Relaxed structures: I41/amd YSi2(001) on P4/nmm LaCuOS(001)

1 cell of YSi2(001) on 1 of LaCuOS(001), with [010] along [100]; the film is strained by +0.3% and +0.3% in the plane and −0.3% along its normal. The learned potential PET-MAD placed the film on the substrate, for up to three pairs of terminations. DFT then relaxed up to 6 Å on each side of the interface, with the rest of the substrate held and the rest of the film rigid, and the same atoms of each slab alone.

The interface (6 Cu, 6 La, 6 O, 6 S, 8 Si and 4 Y atoms), relaxed in r2SCAN+rVV10:
36
Lattice="3.9645 0 0 0 3.9645 0 0 0 51.84" pbc="T T F"
Cu 3.958 3.955 6.521
S 0.002 1.972 7.305
La 1.985 0.001 9.057
O 0.003 0 10.296
O 1.984 1.983 10.315
La 0.002 1.982 11.575
S 1.982 0 13.168
Cu 0 0 14.516
Cu 1.982 1.982 14.516
S 0 1.982 15.864
La 1.982 0 17.482
O 0 0 18.748
O 1.982 1.982 18.748
La 0 1.982 20.014
S 1.982 0 21.633
Cu 0 0 22.98
Cu 1.982 1.982 22.98
S 0 1.982 24.328
La 1.981 0.001 25.945
O 3.963 0.001 27.198
O 1.981 1.983 27.225
La 3.963 1.983 28.479
S 1.98 0.001 30.111
Cu 1.98 1.984 31.269
Si 3.962 1.984 32.49
Y 1.979 0.001 33.45
Si 3.961 1.984 34.757
Si 3.963 0.002 36.002
Y 1.981 1.985 37.206
Si 3.962 0.001 38.279
Si 1.982 0.007 39.524
Y 3.964 1.988 40.639
Si 1.981 0.002 41.831
Si 1.981 1.984 43.072
Y 3.961 0 44.267
Si 1.977 1.979 45.358

The strained slab of I41/amd YSi2(001) alone (8 Si and 4 Y atoms), relaxed in r2SCAN+rVV10:
12
Lattice="3.9645 0 0 0 3.9645 0 0 0 25.92" pbc="T T F"
Si 3.958 1.986 6.518
Y 1.974 0.005 7.605
Si 3.955 1.987 8.782
Si 3.961 0.005 10.048
Y 1.978 1.989 11.253
Si 3.96 0.005 12.332
Si 1.98 0.012 13.576
Y 3.962 1.993 14.692
Si 1.979 0.007 15.883
Si 1.979 1.988 17.125
Y 3.959 0.005 18.32
Si 1.974 1.984 19.41
